Relaxed structures from a DFT study of Ta on W's site beside a vacancy of S in free-standing monolayer 2H-WS2

They can include metastable forms and reference structures, such as a clean host or a free molecule. Learned potentials proposed many of the starting structures, and made any amorphous part.

A slab (S71TaW35, charge -1), relaxed in HSE06:
107
Lattice="18.9535 0 0 -9.4768 16.4142 0 0 0 19" pbc="T T F"
S 0.001 1.852 7.837
S 3.156 1.844 7.969
S 6.317 1.832 8.026
S 9.476 1.83 8.04
S 12.635 1.831 8.024
S 15.798 1.844 7.965
S -1.595 4.558 7.954
S 1.595 4.557 7.955
S 4.745 4.565 8.023
S 7.899 4.562 8.045
S 11.054 4.562 8.044
S 14.209 4.565 8.021
S -3.164 7.295 8.019
S 0 7.309 7.996
S 3.164 7.295 8.02
S 6.32 7.295 8.042
S 9.477 7.294 8.05
S 12.633 7.296 8.042
S -4.739 10.028 8.036
S -1.582 10.035 8.024
S 1.581 10.035 8.024
S 4.739 10.028 8.036
S 7.897 10.027 8.043
S 11.056 10.026 8.043
S -6.317 12.758 8.024
S -3.159 12.766 8.028
S 0 12.769 8.028
S 3.158 12.766 8.027
S 6.317 12.757 8.023
S 9.477 12.756 8.023
S -7.887 15.48 7.952
S -4.73 15.502 8.008
S -1.577 15.506 8.029
S 1.576 15.505 8.028
S 4.728 15.5 8.005
S 7.888 15.478 7.951
W 3.145 0.021 9.532
W 15.808 0.021 9.528
Ta 0 0.074 9.477
W -1.509 2.721 9.46
W 1.509 2.72 9.462
W 0 5.45 9.516
W 6.312 0.004 9.578
W 9.477 0.002 9.59
W 12.642 0.004 9.576
W 4.716 2.74 9.567
W 7.89 2.736 9.597
W 11.063 2.736 9.596
W 14.237 2.739 9.564
W -3.146 5.458 9.563
W 3.146 5.458 9.564
W 6.312 5.47 9.596
W 9.477 5.47 9.606
W 12.642 5.47 9.595
W -4.732 8.202 9.592
W -1.577 8.201 9.57
W 1.577 8.201 9.571
W 4.732 8.202 9.593
W 7.895 8.207 9.604
W 11.058 8.207 9.604
W -6.315 10.945 9.594
W -3.158 10.943 9.587
W 0 10.942 9.582
W 3.158 10.943 9.587
W 6.315 10.945 9.593
W 9.477 10.946 9.595
W -7.901 13.683 9.568
W -4.743 13.684 9.577
W -1.581 13.681 9.585
W 1.58 13.681 9.585
W 4.743 13.684 9.576
W 7.901 13.682 9.567
S 3.051 1.834 11.075
S 6.287 1.824 11.139
S 12.667 1.824 11.137
S 15.902 1.833 11.071
S -1.522 4.485 11.076
S 1.523 4.486 11.077
S 4.713 4.55 11.136
S 14.241 4.548 11.134
S -3.14 7.273 11.134
S 0 7.258 11.107
S 3.139 7.274 11.135
S -4.732 10.03 11.149
S -1.576 10.021 11.137
S 1.576 10.021 11.137
S 4.732 10.03 11.149
S -6.325 12.784 11.138
S -3.165 12.773 11.14
S 0 12.766 11.142
S 3.165 12.774 11.14
S 6.325 12.784 11.137
S 9.476 12.787 11.135
S -4.767 15.524 11.118
S -1.588 15.506 11.142
S 1.589 15.506 11.141
S 4.768 15.524 11.115
S -7.914 15.558 11.1
S 7.913 15.557 11.098
S 9.477 1.823 11.151
S 7.889 4.556 11.158
S 11.065 4.556 11.157
S 6.307 7.292 11.156
S 9.477 7.295 11.163
S 12.646 7.292 11.156
S 7.895 10.039 11.156
S 11.058 10.038 11.156

A slab (S71TaW35, charge -2, net moment 1 μB), relaxed in r2SCAN+rVV10:
107
Lattice="19.0199 0 0 -9.5099 16.4717 0 0 0 19" pbc="T T F"
S -0.001 1.878 7.831
S 3.205 1.833 7.935
S 15.814 1.832 7.935
S -1.599 4.595 7.937
S 1.597 4.593 7.938
S 6.353 1.831 8.013
S 9.51 1.832 8.031
S 12.666 1.831 8.013
S 4.765 4.583 8.01
S 7.929 4.58 8.036
S 11.09 4.58 8.036
S 14.253 4.584 8.009
S -3.177 7.327 8.014
S 0 7.328 7.999
S 3.175 7.327 8.015
S 6.344 7.328 8.04
S 9.509 7.328 8.049
S 12.675 7.328 8.04
S -4.759 10.068 8.039
S -1.587 10.069 8.026
S 1.586 10.069 8.026
S 4.758 10.068 8.039
S 7.926 10.072 8.049
S 11.093 10.072 8.049
S -6.344 12.811 8.03
S -3.169 12.806 8.028
S 0 12.808 8.028
S 3.168 12.806 8.028
S 6.344 12.811 8.03
S 9.509 12.814 8.038
S -7.928 15.549 7.97
S -4.739 15.547 7.999
S 4.739 15.547 8
S 7.928 15.549 7.97
S -1.579 15.552 8.022
S 1.579 15.552 8.022
W 1.581 2.702 9.431
W 17.438 2.705 9.429
W 3.171 0.021 9.527
W 15.849 0.021 9.528
Ta 0.001 0.129 9.51
W -0.001 5.458 9.514
W 6.341 -0.001 9.574
W 12.679 -0.001 9.574
W 4.745 2.74 9.553
W 7.922 2.743 9.591
W 11.097 2.743 9.591
W 14.274 2.74 9.552
W -3.16 5.479 9.551
W 3.158 5.478 9.551
W 6.336 5.489 9.591
W 9.509 5.491 9.604
W 12.683 5.489 9.59
W -4.749 8.233 9.596
W -1.583 8.229 9.575
W 1.582 8.229 9.575
W 4.748 8.233 9.596
W 7.923 8.241 9.61
W 11.096 8.241 9.609
W -6.337 10.99 9.604
W -3.168 10.98 9.595
W 0 10.977 9.59
W 3.167 10.98 9.595
W 6.336 10.99 9.604
W 9.51 10.994 9.608
W -7.928 13.744 9.583
W -4.755 13.732 9.582
W -1.585 13.725 9.589
W 1.584 13.725 9.589
W 4.755 13.732 9.583
W 7.927 13.743 9.583
W 0 16.469 9.588
S 3.084 1.831 11.08
S 6.315 1.828 11.137
S 12.705 1.829 11.137
S 15.935 1.833 11.079
S -1.545 4.476 11.061
S 1.544 4.474 11.061
S 4.729 4.561 11.127
S 14.289 4.561 11.126
S -3.151 7.292 11.138
S -0.001 7.271 11.111
S 3.15 7.292 11.138
S -1.581 10.052 11.149
S 1.58 10.052 11.149
S -7.937 15.635 11.116
S -4.775 15.578 11.121
S -1.592 15.559 11.146
S 1.591 15.559 11.146
S 4.775 15.578 11.122
S 7.937 15.635 11.115
S 9.51 1.827 11.152
S 7.916 4.571 11.158
S 11.103 4.571 11.157
S 6.329 7.315 11.16
S 9.509 7.322 11.169
S 12.69 7.315 11.16
S -4.749 10.065 11.16
S 4.748 10.065 11.16
S 7.921 10.077 11.169
S 11.098 10.077 11.169
S -6.344 12.837 11.153
S -3.173 12.817 11.151
S 0 12.809 11.151
S 3.172 12.817 11.151
S 6.343 12.836 11.153
S 9.51 12.844 11.154

A slab (S71TaW35, charge -2, net moment 1 μB), relaxed in HSE06:
107
Lattice="18.9535 0 0 -9.4768 16.4142 0 0 0 19" pbc="T T F"
S -0.001 1.873 7.837
S 3.198 1.826 7.937
S 15.755 1.826 7.938
S -1.593 4.582 7.941
S 1.592 4.579 7.942
S 6.331 1.824 8.015
S 9.477 1.824 8.033
S 12.622 1.824 8.016
S 4.749 4.567 8.012
S 7.901 4.563 8.038
S 11.051 4.563 8.038
S 14.203 4.567 8.013
S -3.166 7.302 8.017
S 0 7.303 8.002
S 3.165 7.302 8.018
S 6.322 7.302 8.042
S 12.631 7.301 8.042
S -4.742 10.032 8.041
S -1.581 10.033 8.029
S 1.581 10.033 8.029
S 4.742 10.032 8.042
S -6.322 12.764 8.032
S -3.157 12.761 8.03
S 0 12.762 8.031
S 3.158 12.761 8.031
S 6.322 12.765 8.033
S 9.476 12.768 8.041
S -7.899 15.49 7.971
S -4.722 15.491 8.001
S -1.573 15.497 8.024
S 1.573 15.497 8.025
S 4.722 15.491 8.003
S 7.899 15.491 7.973
S 9.476 7.301 8.051
S 7.899 10.036 8.052
S 11.054 10.035 8.051
W 1.581 2.694 9.429
W 17.371 2.699 9.428
W 3.161 0.02 9.525
W 15.793 0.02 9.526
Ta 0.002 0.124 9.508
W -0.001 5.442 9.515
W -3.15 5.461 9.55
W 3.149 5.46 9.55
W 12.634 -0.001 9.572
W 4.73 2.73 9.551
W 7.895 2.733 9.588
W 11.058 2.733 9.589
W 14.222 2.731 9.552
W 6.315 5.47 9.588
W 9.476 5.471 9.601
W 12.638 5.47 9.588
W -4.733 8.204 9.594
W -1.578 8.199 9.573
W 1.577 8.199 9.574
W 4.732 8.204 9.594
W 7.895 8.211 9.607
W 11.057 8.211 9.607
W -3.157 10.941 9.592
W 0 10.938 9.588
W 3.156 10.941 9.593
W -6.315 10.95 9.601
W 6.315 10.95 9.602
W 9.476 10.953 9.606
W -7.9 13.692 9.581
W -4.739 13.683 9.58
W -1.579 13.676 9.586
W 1.579 13.676 9.587
W 4.738 13.683 9.581
W 7.9 13.693 9.582
W -3.158 16.413 9.571
W 0 16.411 9.586
S 3.078 1.824 11.075
S 6.294 1.821 11.129
S 9.476 1.82 11.145
S 12.659 1.822 11.13
S 15.876 1.827 11.074
S -1.542 4.462 11.056
S 1.541 4.46 11.055
S 4.714 4.545 11.12
S 14.238 4.545 11.121
S 0 7.246 11.106
S -3.141 7.267 11.132
S 3.14 7.266 11.132
S -1.576 10.016 11.143
S 1.575 10.016 11.143
S -6.321 12.79 11.146
S -3.162 12.772 11.143
S 0 12.764 11.145
S 3.162 12.772 11.145
S 6.321 12.79 11.147
S 9.477 12.797 11.147
S -4.758 15.523 11.114
S -1.586 15.504 11.139
S 1.585 15.504 11.139
S 4.759 15.524 11.115
S -7.905 15.577 11.11
S 7.907 15.577 11.111
S 7.889 4.554 11.15
S 11.063 4.554 11.151
S 6.308 7.289 11.154
S 9.476 7.295 11.162
S 12.645 7.289 11.154
S -4.732 10.029 11.153
S 4.732 10.029 11.154
S 7.894 10.04 11.163
S 11.059 10.04 11.163

A slab (S71TaW35, charge +1, net moment 2 μB), relaxed in HSE06:
107
Lattice="18.9535 0 0 -9.4768 16.4142 0 0 0 19" pbc="T T F"
S 0 1.868 7.844
S 3.162 1.844 7.967
S 6.32 1.83 8.023
S 9.476 1.831 8.032
S 12.634 1.831 8.022
S 15.791 1.843 7.965
S -1.601 4.563 7.952
S 1.601 4.563 7.953
S 4.745 4.568 8.017
S 7.9 4.563 8.036
S 11.053 4.563 8.035
S 14.207 4.568 8.016
S -3.166 7.299 8.013
S 0 7.309 7.995
S 3.166 7.299 8.013
S 6.321 7.296 8.034
S 9.476 7.297 8.042
S 12.632 7.296 8.034
S -4.739 10.028 8.03
S -1.58 10.036 8.017
S 1.58 10.036 8.017
S 4.738 10.028 8.03
S 7.899 10.028 8.036
S 11.054 10.028 8.037
S -6.301 12.751 8.018
S -3.155 12.766 8.022
S 0 12.77 8.021
S 3.155 12.766 8.022
S 6.301 12.75 8.018
S 9.477 12.77 8.038
S -7.889 15.479 7.981
S -4.725 15.504 8.009
S -1.573 15.505 8.022
S 1.573 15.505 8.021
S 4.724 15.504 8.008
S 7.89 15.48 7.981
W 3.151 0.021 9.537
W 15.801 0.021 9.536
Ta 0.001 0.116 9.503
W -1.524 2.73 9.465
W 1.523 2.729 9.467
W 0 5.447 9.514
W 6.318 0.004 9.575
W 9.477 0.001 9.585
W 12.635 0.004 9.574
W 4.722 2.736 9.566
W 7.894 2.739 9.59
W 11.059 2.739 9.589
W 14.233 2.736 9.565
W -3.154 5.467 9.559
W 3.153 5.469 9.559
W 6.312 5.471 9.589
W 9.477 5.47 9.598
W 12.641 5.472 9.589
W -4.734 8.201 9.586
W -1.576 8.205 9.566
W 1.575 8.204 9.566
W 4.734 8.201 9.586
W 7.895 8.208 9.598
W 11.058 8.208 9.598
W -6.317 10.941 9.59
W -3.156 10.943 9.582
W 0 10.942 9.576
W 3.155 10.944 9.582
W 6.316 10.941 9.59
W 9.477 10.949 9.594
W -7.861 13.669 9.576
W -4.736 13.683 9.576
W -1.578 13.682 9.58
W 1.577 13.682 9.58
W 4.736 13.684 9.575
W 7.861 13.669 9.575
S 3.068 1.837 11.073
S 6.296 1.824 11.134
S 9.477 1.825 11.146
S 12.658 1.825 11.133
S 15.886 1.836 11.072
S -1.528 4.492 11.07
S 1.528 4.493 11.071
S 4.716 4.556 11.129
S 14.236 4.556 11.129
S -3.142 7.28 11.129
S 0 7.264 11.104
S 3.141 7.281 11.129
S -4.73 10.028 11.144
S -1.574 10.023 11.134
S 1.574 10.023 11.133
S 4.729 10.029 11.144
S -6.301 12.77 11.145
S -3.158 12.771 11.138
S 0 12.766 11.138
S 3.158 12.771 11.137
S 6.301 12.77 11.144
S 9.476 12.791 11.127
S -7.905 15.547 11.095
S -4.754 15.522 11.119
S -1.582 15.505 11.139
S 1.582 15.504 11.139
S 4.753 15.522 11.118
S 7.906 15.548 11.094
S 7.892 4.557 11.151
S 11.062 4.557 11.151
S 6.309 7.292 11.151
S 9.477 7.297 11.156
S 12.645 7.292 11.151
S 7.896 10.035 11.153
S 11.058 10.034 11.153

A slab (S71TaW35, charge +1), relaxed in rev-vdW-DF2:
107
Lattice="19.0394 0 0 -9.5197 16.4886 0 0 0 19" pbc="T T F"
S 0 1.863 7.818
S -1.602 4.581 7.933
S 1.601 4.581 7.932
S 6.347 1.838 8.011
S 9.521 1.843 8.027
S 12.694 1.838 8.014
S 3.179 1.853 7.95
S 15.859 1.853 7.953
S 4.769 4.59 8.002
S 7.939 4.582 8.027
S 11.101 4.581 8.028
S 14.27 4.59 8.005
S -3.182 7.329 8
S 0 7.346 7.977
S 3.181 7.33 7.998
S 6.346 7.327 8.023
S 9.52 7.331 8.034
S 12.693 7.326 8.024
S -4.76 10.076 8.021
S -1.585 10.081 8.003
S 1.585 10.081 8.003
S 4.76 10.077 8.021
S 7.938 10.072 8.029
S 11.101 10.071 8.03
S -6.333 12.811 8.009
S -3.171 12.824 8.012
S 0 12.833 8.011
S 3.171 12.824 8.013
S 6.332 12.811 8.01
S 9.52 12.835 8.025
S -7.932 15.554 7.97
S -4.745 15.579 7.998
S -1.577 15.577 8.012
S 1.578 15.577 8.013
S 4.745 15.579 8
S 7.932 15.555 7.971
W 3.155 0.019 9.538
W 15.885 0.018 9.54
Ta 0.001 0.125 9.516
W -1.527 2.73 9.458
W 1.528 2.73 9.457
W 0 5.48 9.514
W 6.354 0.001 9.583
W 9.52 0.009 9.595
W 12.685 0.001 9.585
W 7.921 2.747 9.6
W 11.118 2.747 9.602
W 4.739 2.76 9.568
W 14.3 2.76 9.571
W -3.157 5.484 9.562
W 3.157 5.484 9.56
W 6.347 5.493 9.595
W 9.52 5.501 9.608
W 12.693 5.493 9.597
W -4.753 8.244 9.593
W -1.589 8.238 9.568
W 1.589 8.238 9.568
W 4.753 8.244 9.592
W 7.923 8.241 9.606
W 11.116 8.241 9.607
W -3.163 10.99 9.588
W 0 10.997 9.582
W 3.162 10.99 9.588
W 6.352 10.989 9.597
W 9.52 11.012 9.602
W 12.688 10.989 9.597
W -7.899 13.735 9.582
W -1.59 13.743 9.587
W 1.59 13.743 9.588
W 7.899 13.735 9.583
W -4.759 13.755 9.581
W 4.759 13.755 9.583
S 3.068 1.847 11.093
S 15.972 1.847 11.095
S -1.529 4.508 11.087
S 1.531 4.508 11.085
S 0 7.294 11.123
S -7.945 15.624 11.117
S -4.778 15.6 11.139
S 4.778 15.599 11.142
S 7.947 15.624 11.118
S 6.314 1.833 11.159
S 9.519 1.837 11.174
S 12.725 1.833 11.161
S 4.734 4.577 11.152
S 7.927 4.577 11.178
S 11.112 4.578 11.179
S 14.306 4.578 11.155
S -3.155 7.307 11.152
S 3.155 7.306 11.15
S 6.331 7.322 11.175
S 9.519 7.332 11.182
S 12.708 7.323 11.176
S -4.75 10.077 11.166
S -1.578 10.064 11.156
S 1.577 10.063 11.156
S 4.75 10.076 11.166
S 7.933 10.079 11.176
S 11.106 10.079 11.176
S -6.331 12.831 11.165
S -3.176 12.828 11.16
S 0 12.826 11.161
S 3.175 12.827 11.161
S 6.331 12.831 11.166
S 9.52 12.856 11.152
S -1.588 15.575 11.166
S 1.588 15.575 11.167

A slab (S71TaW35, net moment 1 μB), relaxed in rev-vdW-DF2:
107
Lattice="19.0394 0 0 -9.5197 16.4886 0 0 0 19" pbc="T T F"
S 0 1.863 7.818
S -1.604 4.581 7.936
S 1.603 4.581 7.935
S 6.347 1.839 8.011
S 9.52 1.84 8.026
S 12.693 1.839 8.013
S 3.175 1.853 7.951
S 15.864 1.853 7.953
S 4.768 4.588 8.004
S 7.937 4.582 8.028
S 11.103 4.582 8.029
S 14.271 4.587 8.006
S -3.18 7.329 8.002
S 0 7.344 7.979
S 3.18 7.33 8.001
S 6.348 7.328 8.025
S 9.52 7.329 8.035
S 12.691 7.328 8.026
S -4.761 10.075 8.021
S -1.587 10.081 8.006
S 1.587 10.081 8.006
S 4.761 10.075 8.022
S 7.936 10.073 8.029
S 11.104 10.072 8.029
S -6.337 12.813 8.008
S -3.171 12.825 8.013
S 0 12.83 8.012
S 3.172 12.825 8.013
S 6.337 12.813 8.009
S 9.52 12.828 8.022
S -7.931 15.554 7.962
S -4.748 15.576 7.995
S -1.58 15.577 8.013
S 1.581 15.577 8.013
S 4.748 15.576 7.997
S 7.93 15.554 7.963
W 3.157 0.021 9.536
W 15.882 0.02 9.538
Ta 0 0.112 9.507
W -1.521 2.731 9.46
W 1.521 2.731 9.46
W 0 5.476 9.516
W 6.347 0.003 9.581
W 9.52 0.004 9.594
W 12.692 0.003 9.583
W 7.925 2.748 9.599
W 11.115 2.748 9.6
W 4.739 2.755 9.568
W 14.301 2.755 9.57
W -3.16 5.485 9.564
W 3.16 5.485 9.563
W 6.343 5.494 9.596
W 9.52 5.497 9.608
W 12.697 5.494 9.598
W -4.753 8.24 9.594
W -1.586 8.239 9.571
W 1.586 8.239 9.57
W 4.753 8.24 9.594
W 7.928 8.243 9.607
W 11.112 8.243 9.607
W -6.348 10.993 9.597
W -3.168 10.992 9.589
W 0 10.993 9.583
W 3.168 10.992 9.589
W 6.348 10.993 9.598
W 9.52 11.003 9.602
W -7.91 13.739 9.579
W -1.588 13.744 9.588
W 1.588 13.744 9.588
W 7.91 13.739 9.58
W -4.762 13.75 9.581
W 4.762 13.75 9.582
S 3.067 1.846 11.094
S 15.973 1.846 11.095
S -1.531 4.507 11.091
S 1.531 4.507 11.09
S 0 7.292 11.125
S -7.948 15.627 11.118
S -4.783 15.597 11.138
S 4.783 15.597 11.14
S 7.948 15.626 11.119
S 6.316 1.833 11.158
S 9.519 1.834 11.173
S 12.724 1.833 11.16
S 4.734 4.574 11.153
S 7.925 4.577 11.178
S 11.114 4.577 11.178
S 14.306 4.574 11.155
S -3.154 7.307 11.153
S 3.154 7.307 11.152
S 6.334 7.324 11.176
S 9.52 7.33 11.182
S 12.705 7.324 11.176
S -4.751 10.075 11.167
S -1.581 10.065 11.156
S 1.58 10.065 11.157
S 4.751 10.075 11.168
S 7.932 10.081 11.177
S 11.108 10.082 11.177
S -6.338 12.835 11.165
S -3.176 12.83 11.16
S 0 12.825 11.161
S 3.176 12.83 11.161
S 6.338 12.835 11.166
S 9.52 12.852 11.154
S -1.592 15.576 11.164
S 1.591 15.576 11.165

A slab (S71TaW35, charge -1), relaxed in rev-vdW-DF2:
107
Lattice="19.0394 0 0 -9.5197 16.4886 0 0 0 19" pbc="T T F"
S 0 1.859 7.819
S -1.602 4.578 7.94
S 1.602 4.579 7.939
S -7.928 15.552 7.94
S 7.927 15.552 7.941
S 6.346 1.839 8.008
S 9.52 1.838 8.024
S 12.694 1.839 8.011
S 3.169 1.851 7.951
S 15.87 1.851 7.953
S 4.765 4.585 8.005
S 7.935 4.582 8.028
S 11.105 4.582 8.029
S 14.274 4.585 8.007
S -3.178 7.329 8.004
S 0 7.342 7.982
S 3.178 7.329 8.004
S 6.348 7.329 8.026
S 9.52 7.328 8.034
S 12.691 7.329 8.027
S -4.761 10.074 8.02
S -1.589 10.081 8.008
S 1.589 10.081 8.008
S 4.761 10.074 8.02
S 7.933 10.074 8.027
S 11.106 10.073 8.027
S -6.346 12.817 8.008
S -3.173 12.824 8.011
S 0 12.827 8.012
S 3.173 12.824 8.013
S 6.346 12.817 8.009
S 9.519 12.817 8.01
S -4.751 15.571 7.99
S -1.583 15.575 8.012
S 1.584 15.576 8.013
S 4.751 15.571 7.993
W 3.157 0.019 9.531
W 15.882 0.019 9.533
Ta 0 0.08 9.483
W -1.513 2.73 9.464
W 1.513 2.73 9.463
W 0 5.475 9.519
W 6.34 0.003 9.578
W 9.52 0.001 9.592
W 12.699 0.003 9.58
W 4.737 2.75 9.566
W 7.925 2.747 9.597
W 11.114 2.747 9.598
W 14.303 2.75 9.568
W -3.159 5.484 9.565
W 3.159 5.484 9.564
W 6.339 5.494 9.596
W 9.52 5.495 9.607
W 12.7 5.494 9.597
W -4.753 8.24 9.594
W -1.585 8.238 9.573
W 1.584 8.238 9.572
W 4.753 8.24 9.594
W 7.931 8.245 9.605
W 11.109 8.245 9.606
W -6.343 10.996 9.595
W -3.172 10.993 9.589
W 0 10.992 9.584
W 3.172 10.993 9.589
W 6.343 10.996 9.596
W 9.52 10.997 9.597
W -7.935 13.747 9.571
W -4.765 13.746 9.578
W -1.588 13.742 9.586
W 1.588 13.742 9.587
W 4.764 13.746 9.58
W 7.935 13.748 9.572
S 3.064 1.84 11.09
S 15.976 1.841 11.092
S -1.53 4.505 11.095
S 1.531 4.505 11.094
S 0 7.291 11.127
S -7.952 15.631 11.117
S -4.789 15.594 11.134
S 4.789 15.594 11.136
S 7.953 15.631 11.118
S 6.314 1.832 11.155
S 9.519 1.831 11.169
S 12.725 1.832 11.157
S 4.733 4.569 11.152
S 7.924 4.576 11.175
S 11.115 4.576 11.176
S 14.306 4.57 11.154
S -3.154 7.307 11.154
S 3.154 7.306 11.153
S 6.336 7.325 11.174
S 9.52 7.329 11.181
S 12.704 7.325 11.174
S -4.754 10.076 11.168
S -1.583 10.067 11.156
S 1.583 10.066 11.156
S 4.754 10.076 11.168
S 7.931 10.084 11.174
S 11.109 10.085 11.174
S -6.353 12.843 11.157
S -3.179 12.832 11.158
S 0 12.824 11.16
S 3.179 12.831 11.159
S 6.353 12.843 11.158
S 9.52 12.846 11.155
S -1.596 15.576 11.159
S 1.595 15.576 11.161

A slab (S71TaW35, charge -2, net moment 1 μB), relaxed in rev-vdW-DF2:
107
Lattice="19.0394 0 0 -9.5197 16.4886 0 0 0 19" pbc="T T F"
S 0 1.878 7.82
S 3.205 1.836 7.924
S 15.834 1.836 7.924
S -1.602 4.594 7.925
S 1.601 4.592 7.926
S 6.358 1.833 8
S 9.52 1.834 8.018
S 12.681 1.833 8
S 4.77 4.587 7.997
S 7.937 4.584 8.023
S 11.102 4.584 8.023
S 14.269 4.588 7.996
S -3.179 7.334 8
S 0 7.333 7.986
S 3.179 7.333 8.001
S 6.35 7.334 8.027
S 9.52 7.335 8.035
S 12.689 7.335 8.026
S -4.763 10.079 8.025
S -1.588 10.079 8.011
S 1.588 10.079 8.011
S 4.763 10.078 8.025
S 7.935 10.083 8.035
S 11.105 10.083 8.035
S -6.35 12.825 8.016
S -3.171 12.819 8.013
S 0 12.821 8.014
S 3.172 12.819 8.014
S 6.35 12.825 8.016
S 9.52 12.83 8.025
S -7.937 15.565 7.958
S -4.745 15.563 7.986
S -1.58 15.568 8.008
S 1.581 15.568 8.008
S 4.745 15.563 7.986
S 7.938 15.565 7.958
W 1.579 2.705 9.435
W 17.461 2.709 9.433
W 3.174 0.021 9.527
W 15.867 0.021 9.528
Ta 0.001 0.127 9.513
W -0.001 5.459 9.513
W 6.347 -0.001 9.573
W 12.693 -0.001 9.573
W 4.75 2.742 9.553
W 7.93 2.746 9.591
W 11.11 2.746 9.591
W 14.29 2.742 9.553
W -3.161 5.484 9.551
W 3.161 5.483 9.551
W 6.343 5.494 9.59
W 9.52 5.497 9.603
W 12.697 5.494 9.589
W -4.753 8.242 9.594
W -1.584 8.238 9.573
W 1.584 8.238 9.573
W 4.753 8.241 9.594
W 7.931 8.25 9.608
W 11.108 8.25 9.608
W -6.343 11.002 9.602
W -3.17 10.991 9.593
W 0 10.988 9.587
W 3.17 10.991 9.593
W 6.343 11.002 9.602
W 9.52 11.006 9.607
W -4.758 13.746 9.581
W -1.586 13.739 9.587
W 1.587 13.739 9.587
W 4.759 13.746 9.581
W -7.934 13.759 9.582
W 7.934 13.759 9.582
W 0 16.486 9.587
S 3.086 1.833 11.094
S 6.321 1.829 11.149
S 12.719 1.83 11.149
S 15.954 1.834 11.092
S -1.546 4.481 11.075
S 1.546 4.48 11.075
S 4.734 4.565 11.138
S 14.305 4.565 11.138
S -3.154 7.3 11.149
S 0 7.276 11.12
S 3.153 7.3 11.15
S -7.943 15.65 11.129
S -4.78 15.594 11.133
S 4.781 15.595 11.133
S 7.945 15.649 11.128
S 9.52 1.829 11.164
S 7.925 4.575 11.169
S 11.115 4.575 11.169
S 6.336 7.322 11.172
S 9.52 7.329 11.18
S 12.704 7.323 11.171
S -4.753 10.076 11.171
S -1.582 10.062 11.16
S 1.582 10.062 11.16
S 4.753 10.075 11.171
S 7.93 10.088 11.18
S 11.11 10.088 11.18
S -6.348 12.85 11.164
S -3.175 12.829 11.162
S 0 12.821 11.162
S 3.176 12.829 11.162
S 6.349 12.849 11.165
S 9.52 12.858 11.165
S -1.593 15.574 11.157
S 1.594 15.574 11.157
